Relaxed point defects in Na2NiIrO6 (R3)

Each is one defect in a periodic cell, named by the atoms that it adds and removes. Nearby atoms may have rearranged, and its site needn't be the most stable one. Unless it was free, the lattice is the bulk crystal's, which may come from another functional.

One O vacancy (Ir8Na16Ni8O47, net moment 2 μB), relaxed in r2SCAN+U:
79
Lattice="-5.0472 8.7401 -0.0035 5.0483 8.7407 -0.0018 15.1425 14.5714 -10.4732" pbc="T T T"
Na 12.608 21.858 -10.152
Na 15.172 26.295 -10.158
Na 15.046 17.49 -10.126
Na 17.654 21.809 -10.106
O 12.836 17.224 -9.069
O 16.094 19.126 -8.955
O 13.573 23.583 -9.033
O 11.029 24.562 -8.992
O 13.602 14.708 -8.872
O 8.505 20.209 -8.884
O 13.573 20.222 -8.931
O 10.733 21.817 -8.883
O 15.706 21.885 -8.929
O 13.26 26.25 -8.93
O 10.995 19.151 -8.846
Ni 9.914 14.493 -7.899
Ni 7.556 18.945 -7.912
Ni 12.589 18.998 -7.864
Ni 10.137 23.264 -7.942
Ir 12.578 24.794 -7.875
Ir 15.14 20.38 -7.833
Ir 12.789 16.048 -7.693
Ir 10.058 20.403 -7.728
O 11.558 14.959 -6.96
O 11.671 23.429 -6.878
O 9.362 24.611 -6.896
O 9.127 15.793 -6.831
O 6.885 17.532 -6.849
O 9.034 19.082 -6.775
O 14.164 19.07 -6.839
O 6.678 20.166 -6.83
O 9.405 21.982 -6.798
O 12.069 17.561 -6.719
O 9.569 13.06 -6.649
O 11.559 20.246 -6.636
Na 10.117 17.468 -5.662
Na 7.456 21.898 -5.683
Na 7.603 13.124 -5.592
Na 5.06 17.554 -5.549
Na 7.564 10.216 -4.913
Na 5.078 14.516 -4.908
Na 10.044 14.572 -4.884
Na 7.579 18.948 -4.92
O 5.992 7.452 -3.683
O 3.453 8.551 -3.663
O 5.68 10.199 -3.671
O 3.49 11.831 -3.673
O 0.947 12.908 -3.68
O 6.008 12.92 -3.656
O 3.142 14.571 -3.704
O 8.192 14.572 -3.659
O 5.987 16.189 -3.657
O 3.464 17.302 -3.666
O 8.532 11.816 -3.637
O 5.691 18.931 -3.646
Ni 5.061 11.654 -2.657
Ni 2.515 16.015 -2.674
Ni 2.517 7.274 -2.643
Ir 5.047 8.732 -2.594
Ni 0.013 11.647 -2.643
Ir 2.531 13.104 -2.597
Ir 7.583 13.103 -2.562
Ir 5.038 17.467 -2.568
O 1.908 5.879 -1.553
O 4.046 7.441 -1.569
O 4.456 10.256 -1.575
O 1.547 11.8 -1.572
O 6.572 11.815 -1.56
O -0.877 12.901 -1.563
O 4.152 12.898 -1.575
O 1.887 14.618 -1.594
O 4.032 16.163 -1.582
O 1.623 17.25 -1.587
O 1.602 8.486 -1.54
O -0.597 10.252 -1.534
Na 2.595 10.11 -0.485
Na 0.001 5.836 -0.372
Na -2.544 10.199 -0.41
Na 0.002 14.589 -0.33
